Relaxed structures from a DFT study of interstitial B at the Frank partial of interstitial type in Si (Fd-3m)

They can include metastable forms and reference structures, such as a clean host or a free molecule. Learned potentials proposed many of the starting structures, and made any amorphous part.

The defect in the dipole's cell (BSi624, charge -1), relaxed in r2SCAN:
625
Lattice="20.0514 -20.3168 -0.0005 20.2121 20.3168 -0.0013 0 0 15.3992" pbc="T T T"
Si 25.363 -12.39 0.019
Si 18.658 -9.75 0.025
Si 14.119 -9.153 0.018
Si 20.906 -9.003 0.039
Si 29.984 4.238 0.002
Si 25.592 6.759 0.028
Si 18.802 9.021 0.034
Si 25.595 9.159 0.001
Si 21.053 9.766 0.016
Si 14.331 12.41 0.011
Si 25.378 -10.046 0.051
Si 27.661 -9.511 0.089
Si 27.655 -7.127 0.095
Si 14.133 -6.764 0.051
Si 20.929 -6.652 0.072
Si 29.914 -6.528 0.097
Si 23.21 -5.963 0.085
Si 16.367 -5.894 0.07
Si 29.923 -4.121 0.118
Si 23.258 -3.586 0.115
Si 16.379 -3.515 0.116
Si 25.551 -2.875 0.13
Si 11.795 -2.81 0.123
Si 18.656 -2.737 0.119
Si 21.055 2.746 0.113
Si 27.94 2.854 0.134
Si 23.344 3.513 0.094
Si 16.456 3.606 0.131
Si 23.35 5.896 0.056
Si 16.501 5.983 0.092
Si 9.78 6.564 0.126
Si 18.782 6.669 0.071
Si 12.044 7.148 0.11
Si 12.039 9.531 0.089
Si 14.322 10.065 0.05
Si 25.598 -0.456 0.215
Si 18.708 -0.365 0.18
Si 20.984 0.373 0.171
Si 14.168 2.897 0.161
Si 9.76 4.167 0.174
Si 27.89 0.349 0.345
Si 14.171 0.476 0.274
Si 11.91 -0.293 0.425
Si 8.296 -1.34 1.48
Si 6.008 -1.138 1.607
Si 33.707 1.189 1.62
Si 31.413 1.441 1.62
Si 35.835 -1.928 1.748
Si 33.732 -1.077 1.665
Si 5.949 1.124 1.665
Si 22.078 18.345 1.74
Si 19.763 -19.147 1.776
Si 6.383 -4.771 1.848
Si 8.5 -3.635 1.847
Si 3.839 1.954 1.752
Si 37.837 1.988 1.774
Si 22.129 16.003 1.841
Si 19.93 19.157 1.757
Si 24.122 -16.063 1.877
Si 17.579 -15.987 1.864
Si 19.771 -15.199 1.873
Si 26.447 -13.251 1.943
Si 13.095 -13.184 1.892
Si 19.765 -12.867 1.91
Si 15.277 -12.216 1.907
Si 21.998 -12.141 1.925
Si 15.279 -9.862 1.938
Si 10.81 -9.561 1.911
Si 10.854 -7.186 1.901
Si 33.321 -4.704 1.881
Si 35.619 -4.229 1.867
Si 31.202 3.73 1.909
Si 6.366 4.74 1.901
Si 33.337 4.812 1.872
Si 28.842 7.239 1.921
Si 22.204 9.022 1.943
Si 28.887 9.61 1.916
Si 24.435 9.873 1.924
Si 17.703 12.161 1.913
Si 24.435 12.234 1.889
Si 19.94 12.882 1.898
Si 26.615 13.22 1.875
Si 13.247 13.281 1.93
Si 19.933 15.214 1.857
Si 28.743 -10.434 2.017
Si 22.017 -9.805 1.961
Si 24.292 -9.177 1.978
Si 17.507 -9.011 1.953
Si 30.996 -7.475 2.01
Si 24.313 -6.813 2.007
Si 17.522 -6.65 1.989
Si 26.593 -6.192 2.025
Si 12.975 -6.025 1.979
Si 19.784 -5.877 2
Si 12.963 -3.59 2.039
Si 19.818 -3.514 2.036
Si 22.109 -2.784 2.043
Si 15.223 -2.733 2.047
Si 24.489 2.747 2.038
Si 19.896 3.527 2.034
Si 26.749 3.612 2.042
Si 19.927 5.892 1.998
Si 26.733 6.048 1.978
Si 13.112 6.21 2.038
Si 22.194 6.659 1.979
Si 15.393 6.831 2.013
Si 8.698 7.501 2.034
Si 15.412 9.196 1.977
Si 17.688 9.824 1.955
Si 10.956 10.458 2.013
Si 26.632 -3.783 2.051
Si 28.909 -3.13 2.094
Si 22.151 -0.408 2.088
Si 24.432 0.35 2.115
Si 17.566 0.424 2.11
Si 17.603 2.8 2.056
Si 10.794 3.158 2.133
Si 13.073 3.803 2.076
Si 15.3 -0.337 2.17
Si 28.853 -0.688 2.371
Si 10.87 0.72 2.424
Si 8.821 -0.069 3.341
Si 30.868 0.088 3.392
Si 5.03 -1.93 3.555
Si 32.545 -1.568 3.587
Si 7.148 1.595 3.586
Si 34.666 1.955 3.581
Si 20.765 -18.344 3.707
Si 2.873 -1.162 3.657
Si 36.838 -1.136 3.677
Si 2.848 1.151 3.682
Si 36.816 1.178 3.678
Si 18.923 18.356 3.691
Si 20.842 -16.001 3.791
Si 23.056 -15.263 3.806
Si 16.479 -15.22 3.792
Si 16.439 -12.899 3.827
Si 23.085 -12.949 3.846
Si 18.651 -12.095 3.838
Si 11.957 -10.224 3.835
Si 9.704 -6.537 3.816
Si 5.181 -4.22 3.765
Si 9.722 -4.148 3.797
Si 32.248 -3.856 3.811
Si 7.447 3.88 3.822
Si 29.97 4.195 3.847
Si 34.523 4.244 3.79
Si 29.988 6.579 3.837
Si 32.129 7.73 3.819
Si 27.74 10.256 3.84
Si 21.053 12.106 3.827
Si 27.781 12.618 3.812
Si 23.268 12.91 3.813
Si 16.613 12.965 3.836
Si 23.226 15.234 3.772
Si 16.637 15.28 3.795
Si 18.856 16.013 3.778
Si 25.363 -12.392 3.869
Si 25.377 -10.049 3.901
Si 18.653 -9.755 3.874
Si 27.66 -9.518 3.939
Si 14.118 -9.159 3.866
Si 20.901 -9.008 3.888
Si 27.655 -7.135 3.946
Si 14.132 -6.768 3.899
Si 20.923 -6.657 3.922
Si 23.201 -5.97 3.935
Si 16.367 -5.896 3.917
Si 23.339 5.906 3.914
Si 16.502 5.983 3.941
Si 18.784 6.669 3.921
Si 25.573 6.781 3.901
Si 18.803 9.022 3.883
Si 25.585 9.175 3.862
Si 12.04 9.528 3.933
Si 21.055 9.764 3.867
Si 14.323 10.065 3.897
Si 14.332 12.412 3.857
Si 29.918 -6.549 3.953
Si 29.935 -4.152 3.985
Si 23.243 -3.594 3.967
Si 16.379 -3.516 3.962
Si 25.529 -2.885 3.985
Si 11.794 -2.81 3.973
Si 18.658 -2.737 3.963
Si 18.713 -0.364 4.02
Si 20.992 0.376 4.005
Si 21.045 2.75 3.966
Si 27.905 2.832 3.981
Si 14.168 2.897 4.01
Si 23.326 3.524 3.957
Si 16.457 3.606 3.979
Si 9.76 4.166 4.023
Si 9.78 6.562 3.974
Si 12.044 7.146 3.957
Si 25.525 -0.463 4.084
Si 14.167 0.476 4.121
Si 27.787 0.307 4.221
Si 11.908 -0.293 4.273
Si 8.294 -1.339 5.33
Si 31.385 1.363 5.354
Si 6.006 -1.137 5.458
Si 33.73 -1.103 5.526
Si 5.952 1.124 5.52
Si 33.674 1.16 5.476
Si 19.739 -19.147 5.624
Si 35.838 -1.938 5.604
Si 3.842 1.952 5.608
Si 37.804 1.982 5.62
Si 22.082 18.346 5.594
Si 19.934 19.157 5.614
Si 24.122 -16.065 5.729
Si 17.57 -15.992 5.709
Si 19.764 -15.204 5.719
Si 13.085 -13.201 5.741
Si 10.854 -7.194 5.749
Si 6.382 -4.77 5.704
Si 33.323 -4.724 5.741
Si 35.619 -4.239 5.719
Si 8.499 -3.634 5.7
Si 31.193 3.658 5.739
Si 33.313 4.79 5.721
Si 24.433 12.237 5.747
Si 19.94 12.881 5.748
Si 26.613 13.221 5.734
Si 19.934 15.214 5.707
Si 22.129 16.003 5.69
Si 26.445 -13.255 5.792
Si 19.758 -12.873 5.758
Si 15.268 -12.228 5.755
Si 21.992 -12.147 5.773
Si 15.273 -9.871 5.787
Si 22.011 -9.812 5.809
Si 10.81 -9.572 5.76
Si 24.285 -9.187 5.827
Si 17.501 -9.018 5.801
Si 17.514 -6.657 5.837
Si 12.974 -6.03 5.827
Si 19.775 -5.884 5.849
Si 6.365 4.736 5.751
Si 26.728 6.037 5.833
Si 22.193 6.66 5.841
Si 28.845 7.214 5.774
Si 22.202 9.024 5.799
Si 15.412 9.194 5.824
Si 28.888 9.593 5.764
Si 17.688 9.821 5.806
Si 24.433 9.877 5.789
Si 17.704 12.157 5.765
Si 13.249 13.265 5.784
Si 28.742 -10.444 5.866
Si 31 -7.501 5.859
Si 24.303 -6.824 5.856
Si 26.583 -6.208 5.873
Si 26.616 -3.801 5.899
Si 12.963 -3.593 5.887
Si 19.804 -3.521 5.884
Si 28.894 -3.155 5.94
Si 22.089 -2.793 5.893
Si 15.223 -2.735 5.894
Si 22.108 -0.415 5.941
Si 24.475 2.741 5.894
Si 17.6 2.801 5.907
Si 19.892 3.528 5.89
Si 26.739 3.597 5.904
Si 13.073 3.803 5.926
Si 19.926 5.893 5.852
Si 13.112 6.211 5.887
Si 15.393 6.83 5.862
Si 8.697 7.495 5.883
Si 10.957 10.44 5.861
Si 15.297 -0.339 6.014
Si 24.371 0.342 5.975
Si 17.561 0.423 5.95
Si 10.794 3.158 5.983
Si 28.805 -0.715 6.222
Si 10.875 0.72 6.274
Si 8.827 -0.07 7.191
Si 30.834 0.086 7.189
Si 5.028 -1.926 7.407
Si 32.512 -1.576 7.435
Si 7.156 1.595 7.436
Si 34.622 1.941 7.442
Si 2.872 -1.161 7.511
Si 36.831 -1.138 7.532
Si 2.833 1.153 7.531
Si 36.782 1.176 7.532
Si 18.918 18.357 7.544
Si 20.745 -18.346 7.556
Si 20.833 -16.004 7.64
Si 16.474 -15.227 7.636
Si 5.177 -4.215 7.617
Si 9.725 -4.15 7.646
Si 34.518 4.236 7.633
Si 23.222 15.238 7.624
Si 16.64 15.277 7.646
Si 18.857 16.013 7.628
Si 23.049 -15.269 7.656
Si 23.078 -12.956 7.695
Si 16.433 -12.906 7.675
Si 25.358 -12.401 7.717
Si 18.645 -12.102 7.686
Si 11.956 -10.231 7.685
Si 25.369 -10.06 7.749
Si 18.646 -9.762 7.722
Si 14.115 -9.164 7.715
Si 20.893 -9.018 7.737
Si 14.13 -6.772 7.749
Si 9.706 -6.541 7.665
Si 32.232 -3.867 7.66
Si 7.449 3.881 7.673
Si 29.977 4.152 7.697
Si 29.999 6.548 7.686
Si 32.127 7.722 7.669
Si 18.801 9.022 7.736
Si 25.593 9.158 7.718
Si 21.052 9.766 7.72
Si 14.324 10.058 7.748
Si 27.75 10.238 7.696
Si 21.05 12.108 7.679
Si 14.335 12.4 7.708
Si 27.787 12.605 7.663
Si 23.264 12.915 7.666
Si 16.614 12.963 7.688
Si 27.654 -9.532 7.787
Si 27.644 -7.156 7.793
Si 20.911 -6.668 7.77
Si 29.912 -6.581 7.793
Si 23.187 -5.986 7.783
Si 16.363 -5.9 7.767
Si 29.92 -4.197 7.817
Si 23.221 -3.611 7.814
Si 16.374 -3.52 7.812
Si 25.503 -2.913 7.829
Si 11.796 -2.811 7.823
Si 18.65 -2.741 7.814
Si 21.045 2.747 7.819
Si 27.894 2.808 7.846
Si 23.335 3.516 7.823
Si 16.456 3.607 7.831
Si 23.348 5.899 7.771
Si 16.5 5.984 7.792
Si 9.78 6.562 7.825
Si 18.781 6.67 7.774
Si 25.592 6.76 7.772
Si 12.045 7.144 7.809
Si 12.04 9.525 7.787
Si 25.468 -0.491 7.919
Si 18.687 -0.367 7.867
Si 20.951 0.374 7.851
Si 14.168 2.897 7.86
Si 9.761 4.166 7.874
Si 27.711 0.271 8.046
Si 14.173 0.476 7.972
Si 11.912 -0.293 8.124
Si 8.298 -1.34 9.179
Si 31.323 1.335 9.187
Si 6.011 -1.136 9.307
Si 33.619 1.158 9.343
Si 33.708 -1.104 9.37
Si 5.953 1.125 9.365
Si 22.076 18.349 9.446
Si 19.72 -19.146 9.476
Si 6.383 -4.769 9.549
Si 8.501 -3.635 9.548
Si 35.822 -1.933 9.456
Si 3.843 1.953 9.451
Si 37.779 1.979 9.476
Si 22.125 16.006 9.543
Si 19.927 19.159 9.467
Si 24.12 -16.064 9.578
Si 17.558 -15.996 9.56
Si 19.754 -15.21 9.569
Si 26.444 -13.254 9.643
Si 13.085 -13.207 9.591
Si 19.75 -12.88 9.608
Si 15.266 -12.232 9.604
Si 21.983 -12.158 9.623
Si 15.272 -9.874 9.637
Si 10.813 -9.572 9.61
Si 10.856 -7.194 9.598
Si 33.327 -4.734 9.578
Si 35.619 -4.237 9.565
Si 31.201 3.639 9.608
Si 6.364 4.738 9.601
Si 33.316 4.781 9.566
Si 28.875 7.183 9.639
Si 22.202 9.023 9.648
Si 28.903 9.569 9.618
Si 24.432 9.877 9.634
Si 17.701 12.161 9.62
Si 24.433 12.237 9.594
Si 19.938 12.884 9.6
Si 26.614 13.222 9.578
Si 13.249 13.259 9.63
Si 19.93 15.217 9.56
Si 28.74 -10.442 9.719
Si 21.998 -9.826 9.659
Si 24.27 -9.209 9.676
Si 17.499 -9.022 9.651
Si 30.997 -7.495 9.714
Si 24.277 -6.855 9.704
Si 17.511 -6.66 9.687
Si 26.551 -6.254 9.72
Si 12.976 -6.028 9.678
Si 19.771 -5.89 9.699
Si 26.563 -3.87 9.74
Si 12.964 -3.592 9.738
Si 19.798 -3.527 9.735
Si 22.081 -2.802 9.744
Si 15.224 -2.734 9.746
Si 24.504 2.721 9.747
Si 19.891 3.526 9.741
Si 19.925 5.891 9.702
Si 26.766 5.996 9.697
Si 13.112 6.211 9.739
Si 22.192 6.659 9.688
Si 15.392 6.831 9.715
Si 8.696 7.496 9.735
Si 15.41 9.196 9.679
Si 17.686 9.823 9.659
Si 10.955 10.444 9.715
Si 28.829 -3.257 9.751
Si 22.065 -0.423 9.776
Si 24.302 0.331 9.79
Si 17.566 0.423 9.811
Si 17.6 2.8 9.759
Si 10.795 3.158 9.834
Si 26.81 3.54 9.826
Si 13.074 3.803 9.777
Si 15.301 -0.338 9.871
Si 28.644 -0.87 9.971
Si 10.875 0.72 10.125
Si 30.68 -0.161 10.827
Si 8.826 -0.069 11.04
Si 5.032 -1.928 11.254
Si 32.488 -1.599 11.271
Si 7.154 1.595 11.285
Si 34.574 1.948 11.307
Si 20.756 -18.344 11.394
Si 2.877 -1.16 11.358
Si 36.817 -1.13 11.383
Si 2.842 1.153 11.374
Si 36.743 1.184 11.386
Si 18.906 18.362 11.396
Si 20.833 -16.002 11.488
Si 23.05 -15.266 11.505
Si 16.464 -15.228 11.49
Si 23.08 -12.952 11.546
Si 16.43 -12.906 11.527
Si 18.642 -12.105 11.537
Si 11.972 -10.213 11.534
Si 9.707 -6.54 11.512
Si 5.179 -4.217 11.464
Si 9.726 -4.15 11.495
Si 32.243 -3.887 11.495
Si 7.448 3.881 11.523
Si 34.505 4.244 11.493
Si 32.153 7.75 11.525
Si 27.748 10.244 11.53
Si 21.051 12.108 11.528
Si 27.787 12.609 11.505
Si 23.265 12.915 11.513
Si 16.609 12.971 11.541
Si 23.224 15.238 11.472
Si 16.63 15.288 11.501
Si 18.85 16.018 11.479
Si 25.359 -12.396 11.569
Si 25.371 -10.054 11.601
Si 18.643 -9.766 11.574
Si 27.656 -9.524 11.641
Si 14.126 -9.15 11.566
Si 20.888 -9.026 11.588
Si 27.647 -7.145 11.647
Si 14.137 -6.763 11.599
Si 20.901 -6.68 11.623
Si 23.174 -6.007 11.634
Si 16.369 -5.893 11.618
Si 30.077 4.162 11.612
Si 23.35 5.894 11.613
Si 16.5 5.983 11.643
Si 30.06 6.547 11.552
Si 18.781 6.669 11.623
Si 25.59 6.763 11.595
Si 18.801 9.021 11.586
Si 25.593 9.16 11.559
Si 12.039 9.529 11.639
Si 21.052 9.766 11.568
Si 14.321 10.066 11.602
Si 14.33 12.413 11.565
Si 29.911 -6.56 11.651
Si 29.926 -4.167 11.665
Si 23.201 -3.643 11.668
Si 16.38 -3.515 11.664
Si 25.471 -2.961 11.674
Si 11.796 -2.81 11.673
Si 18.656 -2.738 11.668
Si 25.329 -0.573 11.711
Si 18.706 -0.365 11.73
Si 20.98 0.373 11.723
Si 21.05 2.745 11.667
Si 14.168 2.897 11.711
Si 23.337 3.511 11.655
Si 16.456 3.606 11.682
Si 9.76 4.167 11.724
Si 9.78 6.563 11.675
Si 12.044 7.147 11.66
Si 27.525 0.166 11.799
Si 14.172 0.476 11.824
Si 28.073 2.643 11.767
Si 11.912 -0.293 11.975
Si 30.127 1.138 12.665
Si 8.297 -1.34 13.029
Si 6.01 -1.137 13.156
Si 33.66 -1.041 13.2
Si 5.952 1.125 13.215
Si 33.557 1.226 13.23
Si 19.738 -19.144 13.311
Si 35.773 -1.9 13.296
Si 3.842 1.954 13.3
Si 37.803 1.984 13.303
Si 22.081 18.348 13.291
Si 19.934 19.161 13.31
Si 24.121 -16.063 13.427
Si 17.565 -15.99 13.408
Si 19.76 -15.202 13.418
Si 10.857 -7.191 13.447
Si 6.384 -4.771 13.398
Si 33.314 -4.708 13.445
Si 35.606 -4.211 13.417
Si 8.501 -3.635 13.397
Si 33.355 4.864 13.443
Si 24.435 12.236 13.441
Si 19.939 12.884 13.447
Si 26.615 13.22 13.424
Si 19.931 15.216 13.406
Si 22.127 16.005 13.39
Si 26.445 -13.253 13.493
Si 13.116 -13.148 13.451
Si 19.759 -12.87 13.458
Si 15.29 -12.2 13.461
Si 21.994 -12.142 13.474
Si 15.286 -9.851 13.49
Si 22.016 -9.806 13.51
Si 10.813 -9.568 13.454
Si 24.292 -9.176 13.528
Si 17.51 -9.007 13.504
Si 17.519 -6.649 13.54
Si 12.976 -6.026 13.527
Si 6.365 4.739 13.451
Si 19.927 5.891 13.55
Si 26.76 5.999 13.506
Si 22.194 6.658 13.531
Si 28.86 7.212 13.451
Si 22.204 9.022 13.494
Si 15.411 9.196 13.528
Si 28.896 9.588 13.452
Si 17.686 9.823 13.507
Si 24.434 9.877 13.477
Si 17.702 12.16 13.466
Si 13.244 13.279 13.49
Si 28.741 -10.439 13.569
Si 30.994 -7.485 13.566
Si 24.315 -6.81 13.555
Si 26.599 -6.18 13.571
Si 19.778 -5.881 13.553
Si 26.649 -3.763 13.591
Si 12.965 -3.591 13.588
Si 19.807 -3.519 13.59
Si 28.938 -3.077 13.601
Si 22.093 -2.796 13.599
Si 15.225 -2.733 13.597
B 31.723 1.72 13.644
Si 24.51 2.72 13.574
Si 17.602 2.8 13.609
Si 19.894 3.526 13.587
Si 26.79 3.544 13.569
Si 31.32 3.655 13.571
Si 13.073 3.803 13.627
Si 13.111 6.211 13.589
Si 15.392 6.831 13.564
Si 8.697 7.498 13.585
Si 10.955 10.451 13.566
Si 22.121 -0.42 13.656
Si 15.302 -0.338 13.721
Si 24.391 0.322 13.681
Si 17.568 0.423 13.663
Si 10.794 3.159 13.683
Si 28.837 -0.57 13.762
Si 10.873 0.721 13.975
Si 8.824 -0.069 14.89
Si 31.077 0.386 14.958
Si 5.031 -1.928 15.103
Si 32.504 -1.516 15.14
Si 7.152 1.595 15.135
Si 34.703 1.952 15.107
Si 20.754 -18.343 15.243
Si 2.876 -1.16 15.206
Si 36.826 -1.13 15.216
Si 2.84 1.154 15.223
Si 36.841 1.182 15.242
Si 18.911 18.356 15.233
Si 20.836 -16 15.338
Si 16.49 -15.215 15.348
Si 5.179 -4.218 15.313
Si 9.725 -4.149 15.345
Si 34.543 4.244 15.341
Si 23.224 15.236 15.32
Si 16.633 15.29 15.34
Si 18.855 16.014 15.326
Si 23.053 -15.263 15.355
Si 16.448 -12.894 15.38
Si 23.084 -12.949 15.395
Si 18.657 -12.09 15.39
Si 11.957 -10.214 15.386
Si 9.707 -6.539 15.362
Si 32.231 -3.817 15.359
Si 7.448 3.88 15.372
Si 29.988 6.603 15.391
Si 32.131 7.746 15.373
Si 27.748 10.246 15.377
Si 21.052 12.108 15.375
Si 27.786 12.611 15.354
Si 23.266 12.914 15.361
Si 16.61 12.973 15.385
